Relaxed structures from a DFT study of an O vacancy in amorphous Ga-Zn oxide (Ga:Zn = 1:2)

They can include metastable forms and reference structures, such as a clean host or a free molecule. Learned potentials proposed many of the starting structures, and made any amorphous part.

A periodic cell (Ga24O83Zn48), relaxed in HSE06:
155
Lattice="12.448 0 0 0 12.448 0 0 0 12.448" pbc="T T T"
O 6.486 0.055 0.086
Zn 12.417 10.493 0.134
Zn 8.956 2.743 0.158
Ga 8.336 12.262 0.213
Zn 6.412 4.311 0.276
Ga 9.019 5.779 0.269
O 10.837 5.925 0.287
O 11.512 12.206 0.287
Ga 11.884 4.441 0.37
Zn 9.322 9.016 0.419
Zn 11.796 7.513 0.694
O 2.915 12.372 0.683
Ga 2.529 1.686 0.912
O 2.732 7.468 0.931
Zn 12.054 1.48 1.006
O 7.148 2.682 1.017
O 10.829 3.043 0.973
Zn 7.009 7.742 1.007
O 5.618 9.097 1.065
Zn 5.664 1.325 1.32
O 4.111 2.514 1.283
O 6.055 5.977 1.298
Zn 4.497 7.097 1.424
O 0.766 4.876 1.558
Zn 2.312 10.691 1.551
O 9.027 12.145 1.859
O 8.781 5.214 2.037
O 8.525 8.421 2.069
O 0.438 10.609 2.119
O 1.219 1.96 2.267
Zn 1.633 6.603 2.293
Zn 10.861 11.583 2.258
O 12.329 7.704 2.549
Zn 10.175 4.088 2.77
Ga 5.118 9.602 2.789
Zn 7.049 5.398 2.93
O 3.656 10.66 2.858
Zn 7.409 2.555 2.956
O 6.42 0.869 3.109
Ga 1.111 3.79 3.064
Zn 4.346 3.257 3.152
Zn 7.719 11.855 3.223
O 2.821 4.473 3.278
O 4.693 7.845 3.263
O 11.479 0.731 3.359
Ga 12.334 9.406 3.382
O 9.194 2.637 3.5
O 10.639 10.077 3.532
O 6.534 10.42 3.539
O 6.171 3.859 3.803
Ga 8.669 8.172 3.837
Ga 0.765 1.034 3.857
O 11.826 4.439 3.883
Zn 11.769 6.394 4.083
Zn 3.542 12.112 4.074
O 3.944 1.703 4.33
O 1.531 6.691 4.336
O 7.259 6.838 4.287
Ga 10.042 1.323 4.37
O 9.997 7.048 4.571
O 1.669 12.182 4.64
O 1.114 2.655 4.704
Ga 5.537 7.365 4.822
Zn 5.71 1.026 4.915
Zn 2.929 5.484 4.902
O 9.021 12.318 4.859
O 0.593 9.431 5.111
O 8.343 9.303 5.239
Zn 9.848 10.566 5.217
Zn 6.484 10.346 5.459
Zn 8.505 5.916 5.609
O 4.677 5.954 5.575
O 4.798 11.788 5.589
Zn 2.82 2.437 5.728
Zn 12.066 3.457 5.652
Zn 6.954 3.737 5.688
Ga 1.156 7.814 5.772
O 10.579 2.209 5.9
O 5.422 8.794 5.891
Zn 0.962 11.196 6.136
O 6.991 1.717 6.181
O 12.149 6.853 6.378
Zn 10.528 7.913 6.378
Zn 9.369 3.673 6.519
O 2.862 4.279 6.58
Zn 8.356 0.373 6.678
Zn 3.936 9.262 6.944
O 2.481 7.907 7.021
O 10.32 9.79 6.995
Ga 3.763 12.187 7.047
O 8.81 7.191 7.088
O 7.404 11.093 7.075
O 2.799 1.267 7.242
Ga 4.498 5.068 7.183
O 5.779 3.839 7.296
Zn 8.278 9.133 7.311
O 2.574 10.753 7.254
O 12.031 12.117 7.323
O 0.028 2.994 7.49
Ga 11.415 1.45 7.822
O 10.225 4.761 7.837
Zn 6.032 2.034 7.904
O 9.554 1.158 8.022
Zn 1.666 3.828 8.024
Zn 11.855 5.848 8.08
O 5.082 0.309 8.294
Ga 11.255 10.714 8.291
Ga 6.18 11.247 8.448
O 5.017 9.874 8.456
O 4.126 6.097 8.638
Ga 9.254 6.168 8.581
Ga 2.577 7.06 8.626
O 1.229 5.775 8.892
O 0.042 9.63 9.121
Zn 1.817 10.346 9.119
Zn 2.94 1.175 9.172
O 10.758 7 9.264
O 7.992 9.053 9.282
O 7.68 5.842 9.375
Zn 8.581 1.152 9.62
O 6.976 2.235 9.637
O 2.177 2.933 9.664
O 11.807 1.454 9.751
O 10.2 11.208 9.764
O 7.298 11.9 9.793
Zn 7.189 4.134 10.046
O 2.717 8.37 9.977
O 2.184 12.01 9.963
Ga 8.534 10.527 10.147
Zn 4.661 9.103 10.16
Zn 7.315 7.5 10.319
Zn 11.637 8.302 10.309
Ga 0.603 2.519 10.533
Zn 4.642 5.983 10.599
Zn 5.976 0.875 10.719
Ga 1.263 5.547 10.782
Zn 10.943 0.19 10.935
O 4.094 1.336 10.921
Zn 3.738 3.349 11.042
O 5.465 4.266 11.042
O 5.507 7.622 10.987
O 0.001 4.234 11.061
O 4.654 10.8 11.132
O 2.944 5.185 11.28
Ga 3.308 11.992 11.384
O 9.154 1.045 11.534
O 0.63 7.184 11.463
O 8.36 4.374 11.736
Ga 2.138 8.242 11.807
O 8.266 10.478 11.996
O 8.362 7.382 12.056
O 11.129 9.058 12.147
O 1.124 1.98 12.188
O 1.805 9.984 12.179
Zn 6.023 10.581 12.418
